Relaxed structures: Ag5Zn8 with In on 2 of 16 Zn sites

The cell and atoms relaxed within their starting symmetry. The learned potential PET-MAD chose the sites of any additives.

The crystal (Ag10In2Zn14), relaxed in r2SCAN:
{"group": "Cm", "cell": {"a": 9.392, "b": 13.155, "c": 8.202, "beta": 124.33}, "sites": [["Ag", "2a", 0.167, 0.5, 0.0286], ["Ag", "2a", 0.341, 0, 0.3297], ["Ag", "2a", 0.3535, 0, 0.9852], ["Ag", "2a", 0.4953, 0.5, 0.6552], ["Ag", "4b", 0.1705, 0.1807, 0.341], ["Ag", "4b", 0.3089, 0.3266, 0.6343], ["Ag", "4b", 0.3227, 0.3156, 0.0025], ["In", "4b", 0.0042, 0.3634, 0.6661], ["Zn", "2a", 0.0018, 0, 0.1911], ["Zn", "2a", 0.1509, 0.5, 0.3622], ["Zn", "2a", 0.2265, 0, 0.5723], ["Zn", "2a", 0.3069, 0.5, 0.8076], ["Zn", "4b", 0.0463, 0.3187, 0.036], ["Zn", "4b", 0.1109, 0.1173, 0.9904], ["Zn", "4b", 0.188, 0.1666, 0.7233], ["Zn", "4b", 0.3757, 0.3645, 0.3552], ["Zn", "4b", 0.4515, 0.1725, 0.2852]]}
